Relaxed crystal structures

Zr4N2H (C2/m), relaxed in r2SCAN:
{"group": "C2/m", "cell": {"a": 11.969, "b": 3.274, "c": 5.672, "beta": 118.23}, "sites": [["Zr", "4i", 0.1293, 0, 0.7953], ["Zr", "4i", 0.3727, 0, 0.7041], ["N", "4i", 0.2512, 0, 0.2515], ["H", "2a", 0, 0, 0]]}

ThNH (R-3m), relaxed in r2SCAN:
{"group": "R-3m", "cell": {"a": 4.007, "c": 19.723}, "sites": [["Th", "6c", 0, 0, 0.2409], ["N", "6c", 0, 0, 0.1193], ["H", "6c", 0, 0, 0.3694]]}

Sc3N2H3 (R-3m), relaxed in r2SCAN:
{"group": "R-3m", "cell": {"a": 3.229, "c": 23.619}, "sites": [["Sc", "3a", 0, 0, 0], ["Sc", "6c", 0, 0, 0.2243], ["N", "6c", 0, 0, 0.3877], ["H", "6c", 0, 0, 0.1362], ["H", "3b", 0, 0, 0.5]]}

Sc4N3H3 (P-3m1), relaxed in r2SCAN:
{"group": "P-3m1", "cell": {"a": 6.578, "c": 5.553}, "sites": [["Sc", "2d", "2/3", "1/3", 0.245], ["Sc", "6i", 0.1731, 0.8269, 0.2247], ["N", "1a", 0, 0, 0], ["N", "3e", 0.5, 0, 0], ["N", "2d", "2/3", "1/3", 0.6049], ["H", "6i", 0.1583, 0.8417, 0.6306]]}

Sc4N3H3 (C2/m), relaxed in r2SCAN:
{"group": "C2/m", "cell": {"a": 5.659, "b": 9.799, "c": 8.134, "beta": 103.24}, "sites": [["Sc", "4g", 0, 0.3322, 0], ["Sc", "4i", 0.7781, 0, 0.3013], ["Sc", "8j", 0.764, 0.3386, 0.306], ["N", "4i", 0.4196, 0, 0.1764], ["N", "8j", 0.3788, 0.3189, 0.1765], ["H", "4i", 0.1365, 0, 0.423], ["H", "8j", 0.1465, 0.3363, 0.43]]}

ThNH (P4/nmm), relaxed in r2SCAN:
{"group": "P4/nmm", "origin": 2, "cell": {"a": 4.093, "c": 5.668}, "sites": [["Th", "2c", 0.25, 0.25, 0.2045], ["N", "2a", 0.75, 0.25, 0], ["H", "2b", 0.75, 0.25, 0.5]]}

Th7ZrN8H8 (F-43m), relaxed in r2SCAN:
{"group": "F-43m", "cell": {"a": 11.058}, "sites": [["Zr", "4a", 0, 0, 0], ["Th", "4b", 0.5, 0.5, 0.5], ["Th", "24g", -0.0015, 0.25, 0.25], ["N", "16e", 0.1171, 0.1171, 0.1171], ["N", "16e", 0.6244, 0.6244, 0.6244], ["H", "16e", 0.3734, 0.3734, 0.3734], ["H", "16e", 0.875, 0.875, 0.875]]}

Th5N6H2 (R-3m), relaxed in r2SCAN:
{"group": "R-3m", "cell": {"a": 3.929, "c": 47.001}, "sites": [["Th", "3a", 0, 0, 0], ["Th", "6c", 0, 0, 0.3974], ["Th", "6c", 0, 0, 0.1276], ["N", "6c", 0, 0, 0.3083], ["N", "6c", 0, 0, 0.0759], ["N", "6c", 0, 0, 0.4491], ["H", "6c", 0, 0, 0.1814]]}

Y3N2H3 (R-3m), relaxed in SCAN:
{"group": "R-3m", "cell": {"a": 3.518, "c": 25.553}, "sites": [["Y", "3a", 0, 0, 0], ["Y", "6c", 0, 0, 0.2239], ["N", "6c", 0, 0, 0.3876], ["H", "6c", 0, 0, 0.1353], ["H", "3b", 0, 0, 0.5]]}

ThNH (Pnma), relaxed in r2SCAN:
{"group": "Pnma", "cell": {"a": 6.241, "b": 3.91, "c": 7.075}, "sites": [["Th", "4c", 0.2236, 0.25, 0.0954], ["N", "4c", 0.3477, 0.25, 0.4171], ["H", "4c", 0.9711, 0.25, 0.6695]]}

Th5N4H8 (R-3m), relaxed in r2SCAN:
{"group": "R-3m", "cell": {"a": 3.953, "c": 50.305}, "sites": [["Th", "3a", 0, 0, 0], ["Th", "6c", 0, 0, 0.4043], ["Th", "6c", 0, 0, 0.2032], ["N", "6c", 0, 0, 0.2511], ["N", "6c", 0, 0, 0.4525], ["H", "6c", 0, 0, 0.3555], ["H", "6c", 0, 0, 0.0468], ["H", "6c", 0, 0, 0.315], ["H", "6c", 0, 0, 0.1527]]}

Th5N4H8 (C2/m), relaxed in r2SCAN:
{"group": "C2/m", "cell": {"a": 6.957, "b": 3.917, "c": 16.815, "beta": 97.65}, "sites": [["Th", "2a", 0, 0, 0], ["Th", "4i", 0.2029, 0, 0.6102], ["Th", "4i", 0.4089, 0, 0.2121], ["N", "4i", 0.2498, 0, 0.7542], ["N", "4i", 0.4563, 0, 0.3567], ["H", "4i", 0.0556, 0, 0.1411], ["H", "4i", 0.1526, 0, 0.4576], ["H", "4i", 0.2858, 0, 0.9429], ["H", "4i", 0.4014, 0, 0.0631]]}

Th5N4H8 (C2/c), relaxed in r2SCAN:
{"group": "C2/c", "cell": {"a": 33.055, "b": 3.989, "c": 6.924, "beta": 93.86}, "sites": [["Th", "4e", 0, 0.1851, 0.25], ["Th", "8f", 0.1053, 0.2478, 0.9537], ["Th", "8f", 0.1945, 0.2511, 0.6488], ["N", "8f", 0.1223, 0.253, 0.6257], ["N", "8f", 0.1779, 0.2484, 0.9766], ["H", "8f", 0.0337, 0.1378, 0.5497], ["H", "8f", 0.0273, 0.3205, 0.8852], ["H", "8f", 0.071, 0.2401, 0.2695], ["H", "8f", 0.2283, 0.25, 0.3264]]}

Th5N4H8 (P-1), relaxed in r2SCAN:
{"group": "P-1", "cell": {"a": 6.987, "b": 7.917, "c": 16.657, "alpha": 96.82, "beta": 94.13, "gamma": 90}, "sites": [["Th", "2i", 0.0503, 0.0705, 0.287], ["Th", "2i", 0.0511, 0.5716, 0.2913], ["Th", "2i", 0.1473, 0.7216, 0.8895], ["Th", "2i", 0.1494, 0.2237, 0.8887], ["Th", "2i", 0.2495, 0.3476, 0.5026], ["Th", "2i", 0.2505, 0.8463, 0.4974], ["Th", "2i", 0.3508, 0.5293, 0.1113], ["Th", "2i", 0.3525, 0.0269, 0.1105], ["Th", "2i", 0.449, 0.1761, 0.7087], ["Th", "2i", 0.4496, 0.6771, 0.713], ["N", "2i", 0.0263, 0.0351, 0.1435], ["N", "2i", 0.0261, 0.5359, 0.1441], ["N", "2i", 0.1242, 0.1867, 0.7439], ["N", "2i", 0.1235, 0.6866, 0.7449], ["N", "2i", 0.3764, 0.0641, 0.2551], ["N", "2i", 0.3759, 0.5646, 0.2561], ["N", "2i", 0.474, 0.2138, 0.8559], ["N", "2i", 0.4736, 0.7134, 0.8565], ["H", "2i", 0.0116, 0.2695, 0.5709], ["H", "2i", 0.0688, 0.0927, 0.4486], ["H", "2i", 0.0845, 0.6164, 0.5508], ["H", "2i", 0.1737, 0.2611, 0.0432], ["H", "2i", 0.1739, 0.7608, 0.0435], ["H", "2i", 0.2268, 0.8402, 0.3566], ["H", "2i", 0.2285, 0.3206, 0.36], ["H", "2i", 0.2343, 0.577, 0.4309], ["H", "2i", 0.2657, 0.1116, 0.5691], ["H", "2i", 0.2714, 0.8907, 0.64], ["H", "2i", 0.2732, 0.4119, 0.6434], ["H", "2i", 0.326, 0.4893, 0.9568], ["H", "2i", 0.3264, 0.9893, 0.9565], ["H", "2i", 0.4155, 0.0911, 0.4493], ["H", "2i", 0.4312, 0.6184, 0.5514], ["H", "2i", 0.4884, 0.734, 0.4291]]}

ThNH (R-3m), relaxed in r2SCANh:
{"group": "R-3m", "cell": {"a": 4.002, "c": 19.729}, "sites": [["Th", "6c", 0, 0, 0.2408], ["N", "6c", 0, 0, 0.1194], ["H", "6c", 0, 0, 0.3692]]}
